Relaxed point defects in SnBa2CaTe4 (Pmc21)

Each is one defect in a periodic cell, named by the atoms that it adds and removes. Nearby atoms may have rearranged, and its site needn't be the most stable one. Unless it was free, the lattice is the bulk crystal's, which may come from another functional.

One interstitial H atom (Ba12Ca6HSn6Te24, charge +1), loosely relaxed in r2SCAN:
49
Lattice="0 9.556 0 0 0 13.5976 14.2615 0 0" pbc="T T T"
Ba 9.488 4.836 0.027
Ba 4.734 4.906 0.02
Te 7.096 2.31 0.124
Te 11.893 2.342 0.134
Sn 14.128 0.002 0.186
Sn 9.559 0.223 0.193
Te 2.192 2.443 0.182
Sn 5.025 9.453 0.191
Te 4.766 0.201 3.121
Te 9.506 0.229 3.172
Te 14.244 0.194 3.169
Ca 7.126 2.403 3.383
Ca 11.882 2.397 3.382
Te 0.012 4.63 3.364
Te 4.748 4.639 3.41
Te 9.499 4.647 3.411
Ba 2.374 7.251 3.419
Ba 11.866 7.257 3.444
Ca 2.37 2.386 3.468
Ba 7.137 7.254 3.468
Te 2.365 2.117 6.69
Te 7.116 2.118 6.671
Te 11.868 2.119 6.673
Ba 4.729 4.679 6.813
Ba 9.486 4.672 6.819
Ba 14.24 4.681 6.786
Te 2.345 7.221 6.929
Te 7.094 7.216 6.937
Te 11.852 7.221 6.932
Sn 4.74 9.423 6.996
Sn 14.223 9.423 6.993
Sn 9.477 9.483 6.975
Te 4.719 9.339 9.989
Te 9.478 9.339 9.972
Te 14.222 9.332 9.992
Ca 2.345 7.153 10.148
Ca 7.101 7.156 10.113
Ca 11.845 7.158 10.125
Ba 2.321 2.299 10.167
Ba 7.1 2.293 10.181
Ba 11.854 2.292 10.186
Te 4.717 4.896 10.23
Te 9.469 4.917 10.236
Te 14.226 4.9 10.192
H 3.351 1.229 13.325
Te 2.357 7.429 13.473
Te 7.126 7.444 13.486
Te 11.798 7.468 13.481
Ba 14.148 5.016 13.559

One interstitial H atom (Ba12Ca6HSn6Te24, charge -1), loosely relaxed in r2SCAN:
49
Lattice="0 9.556 0 0 0 13.5976 14.2615 0 0" pbc="T T T"
Sn 4.719 0.174 0.147
Sn 9.538 0.177 0.144
Te 7.144 2.323 0.102
Ba 0.005 4.94 0.084
Te 2.404 2.367 0.157
Te 11.864 2.382 0.166
Sn 0.023 9.013 0.53
H 0.013 7.348 1.622
Te 4.741 0.199 3.157
Te 9.526 0.2 3.154
Ca 7.134 2.401 3.333
Ba 2.27 7.245 3.269
Ba 12.002 7.248 3.269
Ca 2.402 2.404 3.365
Ca 11.866 2.408 3.368
Te 4.755 4.675 3.385
Te 9.514 4.68 3.385
Ba 7.134 7.268 3.351
Te 0.004 0.321 3.535
Te 0.008 4.56 3.488
Te 7.144 2.163 6.628
Te 2.415 2.166 6.725
Te 11.862 2.166 6.728
Ba 4.749 4.723 6.768
Ba 9.515 4.726 6.768
Te 2.346 7.259 6.832
Te 11.898 7.259 6.831
Ba 14.26 4.686 6.851
Te 7.118 7.248 6.887
Sn 4.726 9.493 6.92
Sn 9.525 9.49 6.92
Sn 14.255 9.502 6.929
Te 4.756 9.343 9.915
Te 9.498 9.342 9.914
Te 14.26 9.313 9.988
Ca 2.378 7.156 10.068
Ca 7.128 7.154 10.136
Ca 11.883 7.16 10.072
Ba 7.129 2.294 10.152
Te 4.754 4.887 10.159
Te 9.504 4.893 10.163
Te 14.257 4.907 10.248
Ba 2.347 2.27 10.28
Ba 11.903 2.269 10.289
Te 2.561 7.386 13.288
Te 11.712 7.414 13.301
Te 7.118 7.44 13.425
Ba 4.799 4.834 13.569
Ba 9.47 4.854 13.569

One interstitial H atom (Ba12Ca6HSn6Te24, atomic moments summing to 0.6 μB), loosely relaxed in r2SCAN:
49
Lattice="0 9.556 0 0 0 13.5976 14.2615 0 0" pbc="T T T"
Ba 4.7 4.846 0.032
Ba 9.502 4.791 0.007
Ba 14.133 5.048 0.007
Te 7.094 2.286 0.114
Sn 4.919 9.478 0.095
Sn 9.495 0.101 0.191
Sn 14.202 0.163 0.221
Te 11.884 2.321 0.151
Te 2.059 2.549 0.249
Te 4.705 0.246 3.068
Te 9.478 0.231 3.192
Te 14.22 0.222 3.22
Ca 2.317 2.427 3.43
Ca 7.093 2.4 3.354
Ca 11.86 2.414 3.382
Te 9.47 4.648 3.409
Te 4.722 4.658 3.433
Te 14.218 4.681 3.426
Ba 2.354 7.275 3.408
Ba 7.099 7.269 3.415
Ba 11.836 7.266 3.433
Te 2.362 2.115 6.74
Te 7.114 2.113 6.669
Te 11.867 2.118 6.688
Ba 4.725 4.672 6.83
Ba 9.486 4.673 6.805
Ba 14.238 4.678 6.823
Te 2.342 7.223 6.928
Te 7.098 7.213 6.926
Te 11.847 7.225 6.936
Sn 4.739 9.429 6.963
Sn 9.485 9.458 6.977
Sn 14.24 9.45 6.992
Te 4.752 9.296 9.948
Te 9.481 9.327 9.975
Te 14.235 9.316 9.99
Ca 7.131 7.117 10.148
Ca 11.851 7.145 10.15
Ba 7.105 2.28 10.2
Ba 11.869 2.279 10.215
Te 4.723 4.881 10.234
Te 9.495 4.878 10.206
Te 14.237 4.893 10.219
Ca 2.353 7.136 10.158
Ba 2.362 2.251 10.331
H 3.744 1.278 13.056
Te 7.217 7.307 13.461
Te 2.389 7.487 13.455
Te 11.776 7.478 13.48
